Relaxed crystal structures

AgAuBr2Cl2 (C2/c), relaxed in rev-vdW-DF2:
{"group": "C2/c", "cell": {"a": 12.687, "b": 4.225, "c": 13.259, "beta": 118.24}, "sites": [["Ag", "4e", 0, 0.5239, 0.25], ["Au", "4a", 0, 0, 0], ["Br", "8f", 0.1452, 0.3465, 0.1561], ["Cl", "8f", 0.1182, 0.0221, 0.9091]]}

AgAuF4 (I4/mcm), relaxed in rev-vdW-DF2:
{"group": "I4/mcm", "cell": {"a": 5.776, "c": 10.803}, "sites": [["Ag", "4a", 0, 0, 0.25], ["Au", "4d", 0, 0.5, 0], ["F", "16l", 0.1712, 0.6712, 0.1284]]}

AgF2 (Pbca), relaxed in rev-vdW-DF2:
{"group": "Pbca", "cell": {"a": 5.21, "b": 5.656, "c": 5.824}, "sites": [["Ag", "4a", 0, 0, 0], ["F", "8c", 0.1821, 0.1926, 0.3779]]}

AgAuCl4 (P21/c), relaxed in rev-vdW-DF2:
{"group": "P2_1/c", "cell": {"a": 6.061, "b": 6.556, "c": 7.27, "beta": 80.53}, "sites": [["Au", "2a", 0, 0, 0], ["Ag", "2d", 0.5, 0.5, 0], ["Cl", "4e", 0.8412, 0.6898, 0.1071], ["Cl", "4e", 0.3252, 0.8379, 0.8526]]}

AgAuCl4 (I4/m), relaxed in rev-vdW-DF2:
{"group": "I4/m", "cell": {"a": 6.598, "c": 6.634}, "sites": [["Au", "2a", 0, 0, 0], ["Ag", "2b", 0, 0, 0.5], ["Cl", "8h", 0.3196, 0.1555, 0]]}

AgCuCl4 (P21/c), relaxed in rev-vdW-DF2:
{"group": "P2_1/c", "cell": {"a": 5.881, "b": 6.252, "c": 7.099, "beta": 82.93}, "sites": [["Cu", "2a", 0, 0, 0], ["Ag", "2d", 0.5, 0.5, 0], ["Cl", "4e", 0.8435, 0.6951, 0.116], ["Cl", "4e", 0.3224, 0.8352, 0.8774]]}

AgAuCl4 (P21/c), relaxed in rev-vdW-DF2:
{"group": "P2_1/c", "cell": {"a": 6.416, "b": 7.498, "c": 5.984, "beta": 91.17}, "sites": [["Au", "2a", 0, 0, 0], ["Ag", "2d", 0.5, 0, 0.5], ["Cl", "4e", 0.688, 0.1223, 0.8611], ["Cl", "4e", 0.8303, 0.8754, 0.3048]]}

AgAuF4 (P4/mbm), relaxed in rev-vdW-DF2:
{"group": "P4/mbm", "cell": {"a": 5.677, "c": 5.616}, "sites": [["Ag", "2a", 0, 0, 0], ["Au", "2c", 0, 0.5, 0.5], ["F", "8k", 0.1733, 0.6733, 0.2517]]}

AgAuCl4 (P4/mbm), relaxed in rev-vdW-DF2:
{"group": "P4/mbm", "cell": {"a": 6.636, "c": 6.522}, "sites": [["Ag", "2a", 0, 0, 0], ["Au", "2c", 0, 0.5, 0.5], ["Cl", "8k", 0.1766, 0.6766, 0.2494]]}

AgAuCl2F2 (P21/c), relaxed in optB86b-vdW:
{"group": "P2_1/c", "cell": {"a": 5.368, "b": 6.211, "c": 7.202, "beta": 85.59}, "sites": [["Au", "2a", 0, 0, 0], ["Ag", "2d", 0.5, 0.5, 0], ["Cl", "4e", 0.6704, 0.8359, 0.1721], ["F", "4e", 0.1444, 0.7156, 0.934]]}

AgAuBr4 (P21/c), relaxed in rev-vdW-DF2:
{"group": "P2_1/c", "cell": {"a": 6.711, "b": 7.868, "c": 6.303, "beta": 91.92}, "sites": [["Au", "2a", 0, 0, 0], ["Ag", "2d", 0.5, 0, 0.5], ["Br", "4e", 0.68, 0.1244, 0.8583], ["Br", "4e", 0.8329, 0.8696, 0.3086]]}

AgAuBr2Cl2 (P21/c), relaxed in rev-vdW-DF2:
{"group": "P2_1/c", "cell": {"a": 6.539, "b": 7.972, "c": 6.049, "beta": 92.52}, "sites": [["Au", "2a", 0, 0, 0], ["Ag", "2d", 0.5, 0, 0.5], ["Cl", "4e", 0.6909, 0.1178, 0.8659], ["Br", "4e", 0.8295, 0.866, 0.3156]]}

AgAuBr2Cl2 (P21/c), relaxed in rev-vdW-DF2:
{"group": "P2_1/c", "cell": {"a": 6.612, "b": 7.535, "c": 6.23, "beta": 89.81}, "sites": [["Au", "2a", 0, 0, 0], ["Ag", "2d", 0.5, 0, 0.5], ["Br", "4e", 0.6812, 0.1278, 0.8533], ["Cl", "4e", 0.8307, 0.8766, 0.2953]]}

AgAuCl4 (P21/c), relaxed in rev-vdW-DF2:
{"group": "P2_1/c", "cell": {"a": 6.953, "b": 5.8, "c": 8.217, "beta": 115.72}, "sites": [["Ag", "2a", 0, 0, 0], ["Au", "2d", 0.5, 0, 0.5], ["Cl", "4e", 0.1875, 0.2042, 0.3254], ["Cl", "4e", 0.317, 0.7148, 0.1285]]}

AgAuCl4 (P21/c), relaxed in r2SCAN:
{"group": "P2_1/c", "cell": {"a": 6.466, "b": 7.649, "c": 5.967, "beta": 90.48}, "sites": [["Au", "2a", 0, 0, 0], ["Ag", "2d", 0.5, 0, 0.5], ["Cl", "4e", 0.6954, 0.1191, 0.8594], ["Cl", "4e", 0.8254, 0.8767, 0.2993]]}

AgAuBr4 (C2/c), relaxed in rev-vdW-DF2:
{"group": "C2/c", "cell": {"a": 13.131, "b": 4.206, "c": 13.693, "beta": 118.53}, "sites": [["Ag", "4e", 0, 0.512, 0.25], ["Au", "4a", 0, 0, 0], ["Br", "8f", 0.1448, 0.3357, 0.1536], ["Br", "8f", 0.1222, 0.0144, 0.907]]}

AgAuBr4 (P21/c), relaxed in rev-vdW-DF2:
{"group": "P2_1/c", "cell": {"a": 6.375, "b": 6.838, "c": 7.671, "beta": 80.25}, "sites": [["Au", "2a", 0, 0, 0], ["Ag", "2d", 0.5, 0.5, 0], ["Br", "4e", 0.8393, 0.6848, 0.1159], ["Br", "4e", 0.3323, 0.8351, 0.851]]}
